Relaxed point defects in In2TeSe (P-6m2)

Each is one defect in a periodic cell, named by the atoms that it adds and removes. Nearby atoms may have rearranged, and its site needn't be the most stable one. Unless it was free, the lattice is the bulk crystal's, which may come from another functional.

One interstitial Te atom (In28Se14Te15, charge +4), relaxed in r2SCAN+rVV10:
57
Lattice="8.3389 7.2217 0 -2.0847 10.8325 0 0 0 17.249" pbc="T T T"
In 8.104 7.047 1.218
In 4.127 7.515 1.194
In 2.024 3.695 1.277
In 2.096 10.75 1.26
In 6.491 10.694 1.27
In 4.245 14.491 1.298
In -0.006 7.21 1.401
Te -0.065 12.011 2.693
Te 4.23 12.007 2.742
Te 4.169 4.897 2.787
Te -0.011 4.799 2.909
Te 2.082 8.422 2.881
Te 6.231 8.374 2.859
Te 6.261 15.654 2.905
Te 2.042 13.243 4.315
Se 0.014 7.241 6.002
Se 8.3 7.193 6.007
Se 4.175 7.265 6.017
Se 6.312 10.82 6.01
Se 2.199 3.546 6.231
Se 2.073 10.96 6.23
Se 4.05 14.354 6.236
In 2.109 6.118 7.238
In 4.262 9.644 7.248
In 6.347 13.181 7.24
In -0.027 2.318 7.263
In 6.214 6.072 7.256
In -0.093 9.603 7.257
In 2.087 13.226 7.729
In 2.095 5.991 10.047
In 0.029 2.402 10.077
In 6.261 6.004 10.07
In 0.015 9.648 10.066
In 4.157 9.646 10.06
In 6.249 13.248 10.057
In 2.086 13.245 10.462
Se 0.015 7.221 11.176
Se 4.162 7.223 11.19
Se -2.082 10.829 11.227
Se 6.256 10.834 11.194
Se 2.009 3.665 11.348
Se 2.087 10.752 11.342
Se 4.248 14.487 11.334
Te 4.171 4.794 14.332
Te 2.027 8.397 14.327
Te 6.255 8.441 14.282
Te 6.278 15.608 14.345
Te -0.021 4.85 14.356
Te 4.155 12.039 14.356
Te -0.001 12.063 14.354
In 4.166 7.223 15.67
In 2.081 10.802 15.745
In 6.251 10.826 15.743
In 6.253 18.039 15.693
In 2.07 3.642 15.762
In 4.181 14.452 15.779
In 0 7.217 15.874

One interstitial Te atom (In28Se14Te15, charge -2), relaxed in r2SCAN+rVV10:
57
Lattice="8.3389 7.2217 0 -2.0847 10.8325 0 0 0 17.249" pbc="T T T"
In 8.135 7.168 1.063
In 4.195 7.315 1.089
In 6.232 10.865 1.201
In 2.041 3.643 1.297
In -0.005 7.2 1.327
In 2.085 10.81 1.275
In 4.163 14.408 1.311
Te -0.203 11.926 2.495
Te 4.158 4.973 2.608
Te 2.107 8.412 2.711
Te 6.217 8.44 2.687
Te 6.223 15.68 2.705
Te -0.033 4.795 2.793
Te 4.163 11.996 2.777
Te 1.86 13.268 4.482
Se 0.072 0.123 6.141
Se 0.031 7.252 6.066
Se 4.279 7.098 6.156
Se 6.128 10.8 6.16
Se 2.128 10.487 6.378
Se 4.477 14.557 6.37
Se 1.818 3.805 6.495
In 2.146 13.208 7.17
In -0.177 2.457 7.441
In 6.432 6.104 7.403
In 2.066 6.211 7.408
In 4.229 9.42 7.447
In -0.077 9.554 7.378
In 6.448 13.186 7.367
In 2.105 13.233 9.958
In -0.029 9.597 10.142
In 6.346 13.213 10.131
In -0.057 2.377 10.196
In 2.093 6.119 10.166
In 6.297 6.068 10.168
In 4.244 9.59 10.201
Se 2.111 3.62 11.183
Se 2.088 10.847 11.218
Se 4.183 14.42 11.194
Se -0.003 7.238 11.401
Se 4.199 7.193 11.41
Se -2.043 10.817 11.41
Se 6.259 10.876 11.415
Te 6.258 8.453 14.06
Te 0.064 4.86 14.238
Te 1.983 8.463 14.241
Te 4.194 4.811 14.335
Te 4.204 12.004 14.33
Te 6.243 15.527 14.258
Te -0.008 12.056 14.358
In 8.22 7.156 15.583
In 4.186 7.357 15.595
In 6.394 10.75 15.692
In 2.082 3.657 15.789
In 0.002 7.201 15.797
In 2.111 10.824 15.77
In 4.178 14.404 15.801

One interstitial Te atom (In28Se14Te15, charge -4), relaxed in r2SCAN+rVV10:
57
Lattice="8.3389 7.2217 0 -2.0847 10.8325 0 0 0 17.249" pbc="T T T"
In 3.936 8.766 0.703
In 1.831 3.723 1.2
In 4.142 14.612 1.174
In -0.023 7.489 1.277
In -0.046 0.317 1.379
In 6.142 11.17 1.43
In 1.724 11.39 1.435
Te 4.014 5.431 1.638
Te 6.04 8.615 2.691
Te 6.144 15.869 2.69
Te -0.027 5.14 2.816
Te 1.937 8.81 2.763
Te 4.018 12.404 2.885
Te 1.757 1.649 3.095
Te 4.151 4.04 4.384
Se 0.24 7.114 6.126
Se -2.031 10.704 6.138
Se 4.283 6.975 6.229
Se 2.069 10.611 6.191
Se 6.119 10.594 6.168
Se 1.531 3.516 6.439
Se 4.782 14.214 6.356
In 2.106 13.313 6.76
In 6.431 5.764 7.319
In 2.17 5.862 7.416
In 4.104 9.394 7.383
In 0.014 9.466 7.357
In 6.717 12.914 7.422
In -0.316 2.128 7.534
In 2.125 13.068 9.667
In 6.357 5.834 10.095
In 2.141 5.853 10.183
In 0.023 9.457 10.151
In 4.204 9.455 10.16
In 6.435 12.984 10.177
In -0.079 2.166 10.269
Se 4.223 14.196 11.11
Se 2.129 3.373 11.174
Se 2.101 10.744 11.191
Se 4.272 7.016 11.326
Se 0.086 7.08 11.403
Se 6.289 17.823 11.423
Se 6.232 10.639 11.47
Te 2.132 8.341 14.222
Te 4.156 4.583 14.279
Te 0.016 4.73 14.322
Te 4.248 11.874 14.258
Te 6.305 8.315 14.447
Te 0.138 11.749 14.375
Te 6.273 15.566 14.382
In 2.042 3.345 15.709
In 4.207 14.236 15.707
In 4.122 6.947 15.823
In 0.107 7.167 15.756
In -2.005 10.758 15.877
In 6.291 10.759 15.893
In 2.374 10.617 15.992

One interstitial Te atom (In28Se14Te15, charge +1, atomic moments summing to 0.6 μB), loosely relaxed in r2SCAN+rVV10:
57
Lattice="8.3389 7.2217 0 -2.0847 10.8325 0 0 0 17.249" pbc="T T T"
Te 1.315 3.349 0.295
In -1.932 10.939 1.345
In 6.484 10.897 1.316
In 0.045 7.041 1.39
In 4.18 7.144 1.38
In 2.002 10.864 1.375
In 4.061 14.415 1.352
Te 6.308 8.47 2.702
Te 4.174 11.978 2.717
Te 6.233 15.617 2.651
Te 2.085 8.388 2.769
In 2.101 3.603 3.057
Te 4.458 4.974 3.157
Te -0.305 5 3.331
Te 0.037 11.673 3.267
Se 2.113 3.592 6.141
Se 0.009 7.238 6.071
Se 4.172 7.23 6.057
Se 8.297 7.191 6.055
Se 2.122 10.814 6.057
Se 6.252 10.807 6.064
Se 4.225 14.399 6.05
In -0.035 2.354 7.25
In 6.233 5.974 7.242
In 0.003 9.654 7.23
In 2.099 6.067 7.257
In 4.188 9.611 7.26
In 2.18 13.194 7.26
In 6.293 13.209 7.259
In -0.012 2.38 10.033
In 2.09 6.036 10.042
In 6.227 5.977 10.03
In -0.001 9.647 10.018
In 4.183 9.61 10.029
In 2.129 13.217 10.045
In 6.278 13.22 10.045
Se 2.09 3.601 11.168
Se 4.166 7.223 11.223
Se 8.301 7.195 11.196
Se 0.006 7.252 11.201
Se 2.101 10.81 11.206
Se 6.248 10.804 11.214
Se 4.195 14.415 11.238
Te -0.288 4.956 14.008
Te -0.056 11.812 14.072
Te 4.252 4.932 14.157
Te 4.026 12.014 14.407
Te 2.016 8.4 14.479
Te 6.221 8.437 14.49
Te 6.18 15.605 14.514
In 1.966 3.617 14.884
In -2.038 10.863 15.841
In 6.233 10.929 15.783
In 4.003 14.43 15.835
In -0.036 7.071 15.86
In 4.118 7.164 15.869
In 1.921 10.866 15.852

One interstitial Te atom (In28Se14Te15, charge +3, atomic moments summing to 0.6 μB), relaxed in r2SCAN+rVV10:
57
Lattice="8.3389 7.2217 0 -2.0847 10.8325 0 0 0 17.249" pbc="T T T"
In 1.88 3.56 1.229
In 8.054 7.028 1.193
In 4.024 7.494 1.172
In 1.902 10.708 1.243
In 4.156 14.408 1.247
In 6.38 10.645 1.256
In -0.131 7.162 1.366
Te -0.261 11.919 2.624
Te 4.032 4.806 2.663
Te 4.073 11.924 2.687
Te 6.12 8.323 2.824
Te 1.959 8.364 2.841
Te -0.11 4.754 2.862
Te 6.121 15.585 2.86
Te 2.067 13.295 4.321
Se 0.14 7.296 6.05
Se -1.995 10.872 6.033
Se 4.311 7.301 6.053
Se 6.417 10.894 6.064
Se 2.316 3.61 6.272
Se 2.205 11.011 6.253
Se 4.301 14.475 6.323
In 0.085 2.383 7.291
In 6.375 6.14 7.327
In 2.239 6.183 7.276
In 0.041 9.678 7.282
In 4.379 9.685 7.28
In 6.49 13.257 7.329
In 2.289 13.316 7.696
In 0.093 2.441 10.1
In 2.17 6.043 10.078
In 6.338 6.073 10.116
In 0.082 9.682 10.087
In 4.241 9.681 10.087
In 6.351 13.273 10.117
In 2.163 13.288 10.426
Se 0.101 7.271 11.234
Se 4.227 7.268 11.242
Se 2.09 3.696 11.346
Se 2.158 10.803 11.337
Se -1.997 10.876 11.27
Se 6.329 10.856 11.252
Se 4.314 14.523 11.341
Te -0.118 4.811 14.326
Te 4.085 4.752 14.328
Te 1.942 8.357 14.308
Te 6.164 8.404 14.255
Te -0.108 11.992 14.325
Te 4.061 11.977 14.34
Te 6.195 15.561 14.302
In 1.966 3.576 15.725
In 8.216 7.14 15.683
In 4.083 7.189 15.654
In 1.974 10.757 15.737
In 6.165 10.782 15.728
In 4.109 14.398 15.74
In -0.092 7.177 15.841

One interstitial Te atom (In28Se14Te15, charge -3, atomic moments summing to 0.6 μB), loosely relaxed in r2SCAN+rVV10:
57
Lattice="8.3389 7.2217 0 -2.0847 10.8325 0 0 0 17.249" pbc="T T T"
In 4.089 8.807 0.792
In 1.882 3.739 1.138
In 4.184 14.597 1.13
In -0.014 7.417 1.349
In 8.276 7.444 1.386
In 6.28 11.083 1.474
In 1.871 11.158 1.475
Te 4.062 5.44 1.688
Te 6.145 15.795 2.748
Te 1.99 8.672 2.843
Te 4.091 12.342 2.81
Te 0.075 5.058 2.885
Te 6.169 8.585 2.853
Te -0.19 12.396 2.921
Te 4.256 4.109 4.343
Se 0.183 7.129 6.121
Se -2.062 10.729 6.106
Se 2.062 10.681 6.13
Se 4.253 7.077 6.187
Se 6.14 10.683 6.156
Se 1.61 3.492 6.382
Se 4.715 14.268 6.353
In 2.106 13.325 6.813
In 6.375 5.842 7.307
In 2.163 5.884 7.346
In 0.006 9.515 7.312
In 4.108 9.481 7.351
In -0.295 2.172 7.482
In 6.646 12.983 7.46
In 2.121 13.101 9.712
In 2.128 5.88 10.126
In 6.313 5.862 10.09
In 0.022 9.483 10.11
In 4.179 9.49 10.132
In -0.095 2.187 10.225
In 6.421 13.019 10.212
Se 2.102 3.405 11.146
Se 4.207 14.235 11.136
Se 2.082 10.767 11.192
Se 4.227 7.062 11.307
Se 0.1 7.12 11.382
Se 6.214 10.648 11.448
Se 6.276 17.839 11.375
Te 4.136 4.593 14.222
Te -0.077 4.723 14.302
Te 0.046 11.772 14.334
Te 4.189 11.801 14.347
Te 6.292 15.564 14.343
Te 2.12 8.302 14.421
Te 6.226 8.269 14.466
In 2.006 3.396 15.639
In 4.195 14.256 15.651
In 0.015 7.102 15.827
In -2.059 10.733 15.872
In 6.267 10.686 15.941
In 4.149 6.851 15.962
In 2.181 10.674 15.979

One interstitial Se atom (In28Se15Te14, charge +2), relaxed in r2SCAN+rVV10:
57
Lattice="8.3389 7.2217 0 -2.0847 10.8325 0 0 0 17.249" pbc="T T T"
In 2.078 3.652 1.387
In 0.023 7.203 1.385
In 4.117 7.208 1.382
In 8.304 7.228 1.37
In 2.116 10.829 1.379
In 6.253 10.905 1.375
In 4.127 14.44 1.378
Te 6.196 8.471 2.772
Te -0.01 12.042 2.784
Te 6.239 15.627 2.783
Te -0.009 4.817 2.88
Te 4.156 4.825 2.865
Te 2.06 8.439 2.859
Te 4.161 12.058 2.857
Se 8.109 7.107 5.434
Se 2.248 10.921 5.888
Se 2.209 3.666 5.974
Se 4.207 7.191 6.024
Se 0.038 7.267 6.046
Se 4.227 14.453 6.007
Se 6.293 10.828 6.161
In -0.053 9.854 6.484
In 0.138 2.217 6.56
In 6.334 6.016 7.2
In 2.13 6.059 7.232
In 4.16 9.562 7.229
In 2.165 13.246 7.235
In 6.286 13.309 7.242
Se -0.682 11.469 8.623
In 6.334 6.015 10.044
In 2.132 6.057 10.01
In 4.163 9.56 10.015
In 2.167 13.246 10.011
In 6.288 13.306 10.008
In 0.142 2.218 10.689
In -0.052 9.851 10.758
Se 6.294 10.826 11.086
Se 4.208 7.19 11.219
Se 0.042 7.265 11.198
Se 4.228 14.451 11.24
Se 2.212 3.667 11.274
Se 2.25 10.919 11.355
Se 8.111 7.105 11.809
Te -0.006 4.816 14.365
Te 4.156 4.826 14.38
Te 2.062 8.436 14.385
Te 4.166 12.056 14.381
Te 6.194 8.47 14.47
Te -0.006 12.047 14.454
Te 6.242 15.624 14.457
In 2.08 3.653 15.86
In 0.024 7.202 15.863
In 4.119 7.207 15.867
In 8.307 7.228 15.864
In 2.118 10.829 15.857
In 6.255 10.902 15.868
In 4.128 14.438 15.861

One interstitial Se atom (In28Se15Te14, charge +4), loosely relaxed in r2SCAN+rVV10:
57
Lattice="8.3389 7.2217 0 -2.0847 10.8325 0 0 0 17.249" pbc="T T T"
In 4.147 7.507 1.007
In 8.157 7.096 1.12
In 2.034 3.654 1.339
In 6.367 10.655 1.305
In 0.034 7.14 1.388
In 2.168 10.746 1.354
In 4.279 14.498 1.413
Te 6.205 8.227 2.807
Te 2.178 8.297 2.834
Te 0.014 11.973 2.84
Te -0.058 4.719 2.917
Te 4.269 12.018 2.863
Te 6.388 15.736 2.863
Te 4.176 4.855 2.965
Se 1.952 13.338 4.146
Se 8.287 7.235 6.071
Se -0.01 7.268 6.051
Se 4.147 7.277 6.103
Se 6.257 10.84 6.069
Se 2.137 3.583 6.231
Se 2.055 10.932 6.153
Se 4.057 14.41 6.172
In 6.274 13.242 7.238
In -0.048 2.385 7.279
In 2.063 6.088 7.257
In 6.213 6.055 7.271
In -0.053 9.657 7.263
In 4.177 9.678 7.269
In 2.086 13.222 7.56
In 0.003 2.434 10.095
In 2.066 6.014 10.073
In 6.253 6.018 10.075
In 0.018 9.666 10.066
In 4.138 9.674 10.068
In 6.234 13.282 10.056
In 2.08 13.259 10.311
Se 0 0.019 11.223
Se -0.006 7.247 11.2
Se 4.146 7.24 11.189
Se 6.236 10.872 11.203
Se 2.028 3.662 11.317
Se 2.074 10.811 11.329
Se 4.206 14.489 11.312
Te 6.288 8.466 14.189
Te 4.199 4.711 14.331
Te 1.997 8.424 14.289
Te 0.009 4.807 14.384
Te 4.175 12.033 14.428
Te 0.064 12.054 14.366
Te 6.267 15.554 14.353
In 4.182 7.207 15.49
In -2.071 10.811 15.595
In 2.097 3.616 15.812
In 2.11 10.775 15.822
In 6.275 10.779 15.776
In 0.024 7.191 15.864
In 4.195 14.443 15.878

One interstitial Se atom (In28Se15Te14, charge -2), relaxed in r2SCAN+rVV10:
57
Lattice="8.3389 7.2217 0 -2.0847 10.8325 0 0 0 17.249" pbc="T T T"
In 2.04 3.679 1.4
In -0.004 7.207 1.416
In 4.093 7.203 1.389
In -2.048 10.774 1.388
In 2.065 10.77 1.409
In 6.247 10.904 1.394
In 4.232 14.436 1.406
Te 6.238 8.422 2.737
Te 4.18 4.854 2.901
Te -0.063 12.043 2.888
Te 4.165 11.982 2.936
Te -0.081 4.845 2.967
Te 2.057 8.344 2.965
Te 6.314 15.676 2.962
Se 2.097 3.613 6.044
Se 0.011 7.222 6.046
Se 4.182 7.237 6.036
Se 8.335 7.224 6.036
Se 2.088 10.838 6.043
Se 6.266 10.828 6.043
Se 4.174 14.444 6.036
In 0.014 2.402 7.227
In 2.105 6.024 7.223
In 6.259 6.021 7.225
In 0.002 9.633 7.223
In 4.182 9.637 7.227
In 2.099 13.242 7.226
In 6.263 13.24 7.222
In 0.014 2.403 10.02
In 2.105 6.025 10.025
In 6.259 6.021 10.023
In 0.001 9.633 10.025
In 4.183 9.636 10.021
In 2.099 13.243 10.023
In 6.264 13.242 10.025
Se 2.096 3.614 11.203
Se 0.012 7.222 11.202
Se 4.182 7.237 11.213
Se 8.334 7.225 11.211
Se 2.089 10.838 11.203
Se 6.267 10.829 11.203
Se 4.174 14.445 11.212
Te -0.074 4.841 14.282
Te 4.181 4.855 14.338
Te 2.058 8.34 14.282
Te 4.172 11.975 14.307
Te 6.319 15.673 14.281
Te -0.061 12.036 14.35
Te 6.24 8.419 14.51
In 2.052 3.668 15.84
In -0.002 7.203 15.832
In 2.068 10.771 15.836
In 4.233 14.432 15.828
In 4.094 7.201 15.858
In -2.045 10.771 15.858
In 6.252 10.9 15.854
Se 2.102 13.229 17.239

One interstitial Se atom (In28Se15Te14, charge +3, atomic moments summing to 0.7 μB), relaxed in r2SCAN+rVV10:
57
Lattice="8.3389 7.2217 0 -2.0847 10.8325 0 0 0 17.249" pbc="T T T"
In 4.247 7.513 1.052
In 6.119 17.851 1.12
In 2.131 3.624 1.268
In 2.284 10.726 1.317
In 6.465 10.675 1.289
In 0.137 7.094 1.359
In 4.384 14.407 1.381
Te 6.321 8.223 2.805
Te 2.242 8.297 2.821
Te 0.125 11.95 2.771
Te 4.405 11.933 2.767
Te 6.478 15.665 2.839
Te 0.098 4.683 2.894
Te 4.292 4.796 2.867
Se 1.888 13.367 4.133
Se -0.114 7.301 6.078
Se 4.041 7.292 6.119
Se 8.199 7.287 6.096
Se 6.147 10.875 6.09
Se 1.954 10.962 6.157
Se 3.965 14.458 6.174
Se 1.934 3.676 6.334
In 6.121 6.092 7.289
In 1.947 6.151 7.334
In -0.15 9.694 7.279
In 4.071 9.703 7.283
In 6.165 13.276 7.262
In -0.187 2.425 7.358
In 1.942 13.289 7.516
In -0.084 2.439 10.15
In 6.19 6.04 10.09
In 2.011 6.064 10.125
In -0.051 9.683 10.076
In 4.085 9.688 10.084
In 6.172 13.297 10.075
In 2.017 13.278 10.27
Se -0.083 7.274 11.239
Se 4.109 7.271 11.242
Se 1.978 3.674 11.317
Se 8.278 7.236 11.262
Se 2.013 10.837 11.32
Se 6.161 10.898 11.254
Se 4.132 14.5 11.314
Te 6.349 8.427 14.202
Te 4.29 4.71 14.326
Te 0.08 4.787 14.332
Te 2.086 8.393 14.283
Te 0.133 12.012 14.343
Te 6.339 15.538 14.337
Te 4.265 11.993 14.403
In 4.252 7.188 15.541
In -2 10.786 15.602
In 2.169 3.591 15.747
In 0.095 7.157 15.832
In 6.384 10.75 15.771
In 2.194 10.75 15.797
In 4.28 14.397 15.855

In in place of one Te atom (In29Se14Te13, charge +1), relaxed in r2SCAN+rVV10:
56
Lattice="8.3389 7.2217 0 -2.0847 10.8325 0 0 0 17.249" pbc="T T T"
In 2.061 3.189 1.22
In -1.643 11.04 1.202
In 1.705 11.102 1.268
In 0.099 7.123 1.411
In 4.144 7.184 1.396
In 6.13 10.781 1.433
In 4.22 14.613 1.402
Te 6.444 8.271 2.73
Te 0.068 4.604 2.777
Te 3.984 4.668 2.78
Te 2.079 8.614 2.769
Te 3.995 12.128 2.762
Te 6.42 15.813 2.772
In -0.108 11.961 4.205
Se -0.027 7.23 6.009
Se 4.15 7.209 5.98
Se 6.269 10.838 6.003
Se 4.158 14.431 6.006
Se 2.075 3.597 6.119
Se 2.064 10.834 6.109
Se 8.315 7.225 6.179
In 6.157 5.965 7.249
In 2.067 6.081 7.229
In 4.232 9.593 7.21
In 6.244 13.237 7.223
In -0.049 2.453 7.324
In -0.002 9.564 7.317
In 2.127 13.259 7.295
In 2.093 6.033 10.034
In 6.228 5.998 10.048
In 4.191 9.615 10.019
In 6.255 13.236 10.03
In -0.012 2.422 10.105
In 0.007 9.604 10.098
In 2.106 13.243 10.082
Se 2.094 3.637 11.22
Se -0.003 7.194 11.242
Se 4.165 7.231 11.233
Se 8.311 7.206 11.209
Se 2.115 10.815 11.208
Se 6.228 10.846 11.245
Se 4.186 14.439 11.248
Te -0.005 12.037 14.091
Te -0.066 4.798 14.417
Te 4.167 4.835 14.373
Te 2.063 8.408 14.414
Te 6.201 8.43 14.41
Te 4.162 12.09 14.438
Te 6.279 15.608 14.383
In 2.078 3.513 15.688
In -2.005 10.87 15.677
In 1.987 10.893 15.726
In 0.009 7.187 15.886
In 4.146 7.207 15.871
In 6.205 10.821 15.905
In 4.175 14.514 15.875

In in place of one Te atom (In29Se14Te13, charge +3), relaxed in r2SCAN+rVV10:
56
Lattice="8.3389 7.2217 0 -2.0847 10.8325 0 0 0 17.249" pbc="T T T"
In 2.05 3.826 1.226
In 2.272 10.726 1.274
In 6.197 17.978 1.332
In 0.023 7.168 1.449
In 4.159 14.507 1.42
In 4.133 7.162 1.495
In 6.192 10.789 1.486
Te 0.013 4.698 2.931
Te 4.07 4.693 2.945
Te 6.303 8.339 2.926
Te 2.042 8.476 2.944
Te 4.083 12.097 2.916
Te 6.301 15.665 2.92
In -0.041 11.995 3.988
Se 4.161 7.227 5.931
Se 2.063 3.518 6.007
Se -0.017 7.242 5.969
Se 6.258 10.846 5.959
Se -2.003 10.895 6.008
Se 1.981 10.895 5.988
Se 4.156 14.441 5.977
In 6.223 6.006 7.143
In 2.072 6.057 7.141
In 4.197 9.625 7.133
In 6.251 13.245 7.182
In -0.054 2.444 7.271
In -0.002 9.589 7.271
In 2.111 13.27 7.262
In 2.081 5.994 9.956
In 6.288 6.041 9.959
In 4.147 9.659 9.954
In 6.259 13.245 9.977
In 2.098 13.253 10.048
In -0.012 2.417 10.057
In 0.005 9.628 10.057
Se 4.166 7.235 11.082
Se 2.083 3.631 11.191
Se 0.015 7.198 11.164
Se 8.327 7.225 11.2
Se 2.097 10.838 11.196
Se 6.211 10.842 11.171
Se 4.191 14.484 11.159
Te 0 12.028 14.292
Te -0.087 4.804 14.426
Te 4.198 4.847 14.39
Te 2.082 8.351 14.443
Te 4.189 12.055 14.441
Te 6.204 8.425 14.509
Te 6.271 15.625 14.456
In 2.085 3.595 15.689
In 2.057 10.824 15.734
In -2.03 10.858 15.78
In 0.002 7.185 15.92
In 4.161 14.46 15.892
In 4.151 7.18 15.955
In 6.225 10.829 15.959

In in place of one Te atom (In29Se14Te13, charge -1), relaxed in r2SCAN+rVV10:
56
Lattice="8.3389 7.2217 0 -2.0847 10.8325 0 0 0 17.249" pbc="T T T"
In 0.125 0.579 1.327
In 1.901 2.992 1.286
In 4.027 7.098 1.347
In 0.011 7.271 1.394
In 6.173 10.822 1.384
In 4.217 14.634 1.413
In 1.891 11.291 1.545
Te 3.916 4.581 2.718
Te 0.029 4.768 2.716
Te 2.092 8.59 2.732
Te 6.372 16.046 2.699
Te 6.088 8.352 2.792
Te 4.297 12.225 2.873
In -0.025 11.803 3.782
Se 2.093 3.562 6.039
Se -0.017 7.215 6.015
Se 4.158 7.173 6.027
Se 6.292 10.81 6.034
Se 4.17 14.429 6.042
Se 2.106 10.811 6.082
Se 6.24 18.037 6.078
In 2.068 6.002 7.21
In 4.226 9.578 7.222
In 6.26 13.219 7.224
In 0.011 2.391 7.261
In 6.228 5.987 7.259
In 0.002 9.592 7.254
In 2.112 13.233 7.259
In 2.094 5.988 10.019
In 4.204 9.585 10.025
In 6.271 13.212 10.028
In 0.022 2.381 10.052
In 6.256 5.974 10.056
In 0.013 9.602 10.052
In 2.108 13.222 10.057
Se 2.098 3.591 11.227
Se 0.011 7.193 11.222
Se 4.163 7.19 11.226
Se -2.078 10.806 11.224
Se 2.115 10.8 11.199
Se 6.272 10.81 11.218
Se 4.192 14.398 11.247
Te 0.04 11.967 14.292
Te -0.025 4.808 14.412
Te 4.153 4.783 14.373
Te 6.201 8.422 14.362
Te 2.072 8.453 14.433
Te 4.155 12.064 14.39
Te 6.251 15.661 14.408
In 0.012 0.056 15.821
In 2.08 3.516 15.796
In 4.148 7.176 15.83
In 6.213 10.816 15.849
In 0.002 7.222 15.869
In 4.182 14.464 15.87
In 2.118 10.867 15.979

In in place of one Te atom (In29Se14Te13, charge -3), loosely relaxed in r2SCAN+rVV10:
56
Lattice="8.3389 7.2217 0 -2.0847 10.8325 0 0 0 17.249" pbc="T T T"
In 4.186 7.201 1.311
In -0.027 7.261 1.371
In 6.25 10.816 1.401
In 4.13 14.365 1.392
In 2.066 3.138 1.647
In 1.698 11.043 1.609
In -1.741 11.087 1.596
Te 6.179 15.667 2.745
Te 4.15 4.825 2.771
Te -0.01 4.859 2.769
Te 2.103 8.387 2.755
Te 6.2 8.408 2.81
Te 4.155 11.97 2.836
In -0.019 11.975 3.7
Se 0.022 0.021 5.939
Se 2.099 3.566 5.912
Se -0.016 7.244 6.009
Se 4.14 7.21 6.024
Se 2.084 10.841 5.966
Se 6.293 10.842 6.015
Se 4.167 14.456 6.018
In 0.032 2.405 7.171
In 2.067 5.971 7.186
In 6.258 6.063 7.194
In 0.004 9.644 7.174
In 4.182 9.63 7.178
In 2.094 13.244 7.174
In 6.258 13.254 7.192
In 0.03 2.407 9.973
In 6.245 5.994 10.007
In 2.105 6.055 10.006
In 0.01 9.637 9.983
In 4.203 9.601 9.992
In 2.086 13.243 9.981
In 6.263 13.249 9.995
Se 2.091 3.611 11.177
Se -0.021 7.248 11.199
Se 4.197 7.227 11.248
Se -2.073 10.839 11.168
Se 2.097 10.835 11.158
Se 6.291 10.842 11.165
Se 4.161 14.405 11.206
Te 0.011 4.787 14.45
Te 4.098 4.764 14.424
Te 6.261 8.42 14.369
Te 2.052 8.472 14.413
Te 4.129 12.006 14.388
Te 6.208 15.687 14.433
Te -0.021 12.029 14.458
In -0.022 7.23 15.849
In 4.166 7.218 15.795
In 6.225 10.82 15.863
In 4.145 14.415 15.859
In 8.321 7.253 16.024
In 2.074 10.858 16.032
In 2.069 3.573 16.073

In in place of one Te atom (In29Se14Te13, charge +2, atomic moments summing to 0.6 μB), relaxed in r2SCAN+rVV10:
56
Lattice="8.3389 7.2217 0 -2.0847 10.8325 0 0 0 17.249" pbc="T T T"
In -1.831 10.933 1.238
In 2.045 3.349 1.252
In 1.837 10.999 1.309
In 0.072 7.128 1.44
In 4.128 7.186 1.421
In 4.198 14.578 1.421
In 6.131 10.77 1.474
Te 0.036 4.628 2.839
Te 4.005 4.686 2.828
Te 6.385 8.274 2.805
Te 2.063 8.562 2.839
Te 4.014 12.12 2.824
Te 6.378 15.763 2.824
In -0.012 11.996 4.12
Se 4.166 7.227 5.943
Se -0.018 7.239 5.989
Se 6.271 10.847 5.98
Se 4.164 14.44 5.987
Se 0.046 0.045 6.082
Se 2.081 3.56 6.072
Se 2.037 10.869 6.07
In 6.199 5.992 7.183
In 2.08 6.082 7.177
In 4.233 9.609 7.176
In 6.252 13.245 7.205
In -0.046 2.453 7.3
In 0.002 9.579 7.297
In 2.134 13.276 7.293
In 2.089 6.014 9.989
In 6.26 6.023 9.995
In 4.174 9.636 9.99
In 6.259 13.242 10.007
In -0.015 2.421 10.086
In 0.006 9.617 10.082
In 2.103 13.252 10.078
Se 2.084 3.64 11.208
Se 0.01 7.195 11.206
Se 4.166 7.23 11.16
Se 8.318 7.215 11.207
Se 2.11 10.825 11.205
Se 6.22 10.847 11.218
Se 4.192 14.469 11.207
Te -0.002 12.031 14.172
Te -0.081 4.793 14.44
Te 4.177 4.827 14.398
Te 2.061 8.384 14.432
Te 6.19 8.434 14.435
Te 6.279 15.594 14.409
Te 4.169 12.067 14.467
In 2.075 3.534 15.695
In -2.029 10.856 15.679
In 2.004 10.857 15.74
In 0.006 7.179 15.917
In 4.148 7.198 15.898
In 6.21 10.811 15.95
In 4.174 14.491 15.898

In in place of one Te atom (In29Se14Te13, charge -2, atomic moments summing to 0.6 μB), loosely relaxed in r2SCAN+rVV10:
56
Lattice="8.3389 7.2217 0 -2.0847 10.8325 0 0 0 17.249" pbc="T T T"
In 4.113 7.113 1.338
In -0.013 7.26 1.38
In 6.181 10.792 1.413
In 4.19 14.484 1.405
In 0.269 0.439 1.465
In 1.904 3.079 1.464
In 1.765 11.12 1.602
Te 4.015 4.668 2.737
Te 6.271 15.851 2.724
Te -0.03 4.82 2.763
Te 6.149 8.354 2.812
Te 2.104 8.451 2.755
Te 4.196 12.085 2.86
In -0.006 11.946 3.754
Se 0.012 0.013 5.997
Se 2.101 3.574 5.961
Se -0.009 7.242 6.009
Se 4.159 7.199 6.016
Se 2.114 10.83 6.033
Se 6.297 10.836 6.015
Se 4.177 14.454 6.01
In 0.028 2.409 7.204
In 2.076 5.995 7.19
In 6.253 6.032 7.215
In 0.009 9.63 7.207
In 4.22 9.605 7.195
In 6.264 13.25 7.198
In 2.113 13.254 7.203
In 0.031 2.401 10.003
In 2.108 6.034 10.006
In 6.26 5.992 10.023
In 0.015 9.626 10.012
In 4.208 9.6 10.002
In 2.102 13.243 10.008
In 6.27 13.236 10.005
Se 2.1 3.609 11.193
Se -0.003 7.228 11.205
Se 4.192 7.219 11.231
Se -2.07 10.831 11.191
Se 2.113 10.825 11.169
Se 6.285 10.83 11.184
Se 4.18 14.41 11.22
Te -0.025 4.788 14.432
Te 4.122 4.765 14.408
Te 6.23 8.415 14.379
Te 2.062 8.457 14.432
Te 0.013 11.991 14.382
Te 4.138 12.025 14.406
Te 6.227 15.673 14.426
In 4.155 7.19 15.822
In 0.001 0.041 15.928
In 2.059 3.541 15.934
In -0.011 7.217 15.858
In 6.213 10.809 15.876
In 4.163 14.433 15.87
In 2.091 10.854 16.025
